Relaxed structures: V5RuGa2

One point defect at a time was put into V5RuGa2: Ga-on-V antisite (site 1 of 2); O interstitial. The perfect cell has 32 atoms. Its lattice was held, and the atoms relaxed.

V5RuGa2 (P-4m2), relaxed in PBEsol:
{"group": "P-4m2", "cell": {"a": 4.683, "c": 4.77}, "sites": [["Ga", "2g", 0, 0.5, 0.7562], ["Ru", "1d", 0, 0, 0.5], ["V", "1a", 0, 0, 0], ["V", "4k", 0.2508, 0.5, 0.2516]]}

V5RuGa2 (P-4m2), relaxed in r2SCAN+D3(BJ)-ATM:
{"group": "P-4m2", "cell": {"a": 4.698, "c": 4.78}, "sites": [["Ga", "2g", 0, 0.5, 0.7556], ["Ru", "1d", 0, 0, 0.5], ["V", "1a", 0, 0, 0], ["V", "4k", 0.2511, 0.5, 0.2507]]}

A neutral Ga-on-V antisite (site 1 of 2) in V5RuGa2 (P-4m2), 32-atom cell, relaxed in r2SCAN:
{"group": "I-4m2", "cell": {"a": 9.423, "c": 9.588}, "sites": [["Ga", "2a", 0, 0, 0], ["Ga", "8i", 0, 0.2501, 0.3783], ["Ga", "8i", 0, 0.2521, 0.8736], ["Ru", "2c", 0, 0.5, 0.25], ["Ru", "2d", 0, 0.5, 0.75], ["Ru", "4e", 0, 0, 0.2551], ["V", "2b", 0, 0, 0.5], ["V", "4f", 0, 0.5, 0.0001], ["V", "16j", 0.1268, 0.2511, 0.1278], ["V", "16j", 0.1281, 0.2512, 0.6245]]}

A neutral Ga-on-V antisite (site 1 of 2) in V5RuGa2 (P-4m2), 32-atom cell, relaxed in PBEsol:
{"group": "I-4m2", "cell": {"a": 9.365, "c": 9.54}, "sites": [["Ga", "2a", 0, 0, 0], ["Ga", "8i", 0, 0.25, 0.3786], ["Ga", "8i", 0, 0.252, 0.8737], ["Ru", "2c", 0, 0.5, 0.25], ["Ru", "2d", 0, 0.5, 0.75], ["Ru", "4e", 0, 0, 0.2551], ["V", "2b", 0, 0, 0.5], ["V", "4f", 0, 0.5, 0.0001], ["V", "16j", 0.1267, 0.2511, 0.128], ["V", "16j", 0.128, 0.2512, 0.6249]]}

A neutral Ga-on-V antisite (site 1 of 2) in V5RuGa2 (P-4m2), 32-atom cell, relaxed in r2SCAN+D3(BJ)-ATM:
{"group": "I-4m2", "cell": {"a": 9.396, "c": 9.56}, "sites": [["Ga", "2a", 0, 0, 0], ["Ga", "8i", 0, 0.2501, 0.3783], ["Ga", "8i", 0, 0.2519, 0.8738], ["Ru", "2c", 0, 0.5, 0.25], ["Ru", "2d", 0, 0.5, 0.75], ["Ru", "4e", 0, 0, 0.2551], ["V", "2b", 0, 0, 0.5], ["V", "4f", 0, 0.5, 0.0001], ["V", "16j", 0.1267, 0.251, 0.1277], ["V", "16j", 0.1279, 0.2512, 0.6246]]}

A neutral O interstitial in V5RuGa2 (P-4m2), 32-atom cell, relaxed in r2SCAN:
33
Lattice="4.7114 4.7114 4.7942 -4.7114 4.7114 -4.7942 -4.7114 4.7114 4.7942" pbc="T T T"
V -2.426 3.451 -1.186
V -2.428 5.85 -1.186
Ga -4.801 6.996 -1.246
V -2.428 8.142 -1.186
V -7.14 8.164 -1.203
V -0.055 4.654 -0.001
V -4.797 9.335 0
V -0.055 9.338 -0.001
V -3.72 6.996 1.038
V -1.139 6.996 1.053
V -1.26 2.284 1.183
V 1.14 2.284 1.184
Ga -2.426 4.579 1.152
V -5.97 6.996 1.201
V 1.116 6.996 1.204
Ga -7.138 9.335 1.241
Ga -2.426 9.412 1.152
Ru -0.073 4.643 2.397
O -2.444 6.996 2.398
Ru -0.073 9.349 2.397
Ru -4.782 9.352 2.397
V 2.285 5.829 3.609
Ga -4.842 6.996 3.641
Ga -0.009 6.996 3.644
V -2.429 10.539 3.592
Ga -4.768 11.707 3.558
V -2.419 5.705 3.749
V -2.419 8.286 3.749
V -0.085 9.368 4.794
V -1.28 6.996 5.982
V 1.117 6.996 5.982
Ga -2.427 9.368 6.036
Ru -0.07 9.351 7.191

A neutral O interstitial in V5RuGa2 (P-4m2), 32-atom cell, relaxed in PBEsol:
33
Lattice="4.6827 4.6827 4.7701 -4.6827 4.6827 -4.7701 -4.6827 4.6827 4.7701" pbc="T T T"
V -2.412 3.433 -1.182
V -2.414 5.811 -1.181
Ga -4.771 6.953 -1.242
V -7.097 8.108 -1.203
V -2.414 8.095 -1.181
V -0.054 4.625 0
V -4.766 9.277 0
V -0.054 9.282 0
V -3.7 6.953 1.029
Ga -2.411 4.558 1.147
V -1.132 6.953 1.053
Ga -2.411 9.349 1.147
V -1.25 2.27 1.179
V 1.13 2.27 1.178
V -5.941 6.953 1.201
V 1.115 6.953 1.206
Ga -7.094 9.279 1.235
Ru -0.071 4.614 2.385
O -2.437 6.953 2.385
Ru -4.753 9.296 2.385
Ru -0.071 9.293 2.385
Ga -4.741 11.636 3.542
V 2.271 5.791 3.588
Ga -4.806 6.953 3.621
Ga -0.015 6.953 3.626
V -2.414 10.481 3.567
V -2.402 5.669 3.729
V -2.402 8.237 3.729
V -0.084 9.312 4.771
V -1.269 6.953 5.954
V 1.108 6.953 5.956
Ga -2.412 9.31 6.005
Ru -0.071 9.293 7.155

A neutral O interstitial in V5RuGa2 (P-4m2), 32-atom cell, relaxed in r2SCAN+D3(BJ)-ATM:
33
Lattice="4.6981 4.6981 4.78 -4.6981 4.6981 -4.78 -4.6981 4.6981 4.78" pbc="T T T"
V -2.42 3.442 -1.182
V -2.421 5.832 -1.182
Ga -4.787 6.976 -1.242
V -7.119 8.14 -1.199
V -2.421 8.12 -1.182
V -0.055 4.641 0
V -4.783 9.309 0
V -0.055 9.311 0
V -3.709 6.976 1.035
V -1.135 6.976 1.046
Ga -2.419 4.568 1.15
Ga -2.419 9.384 1.15
V -1.256 2.278 1.18
V 1.135 2.278 1.181
V -5.954 6.976 1.198
V 1.114 6.976 1.201
Ga -7.118 9.308 1.238
Ru -0.072 4.629 2.39
O -2.433 6.976 2.39
Ru -4.768 9.325 2.39
Ru -0.072 9.323 2.39
Ga -4.754 11.674 3.545
V 2.278 5.811 3.598
Ga -4.827 6.976 3.629
Ga -0.011 6.976 3.632
V -2.421 10.51 3.581
V -2.415 5.689 3.74
V -2.415 8.263 3.74
V -0.085 9.341 4.78
V -1.276 6.976 5.963
V 1.113 6.976 5.964
Ga -2.42 9.342 6.018
Ru -0.07 9.325 7.17
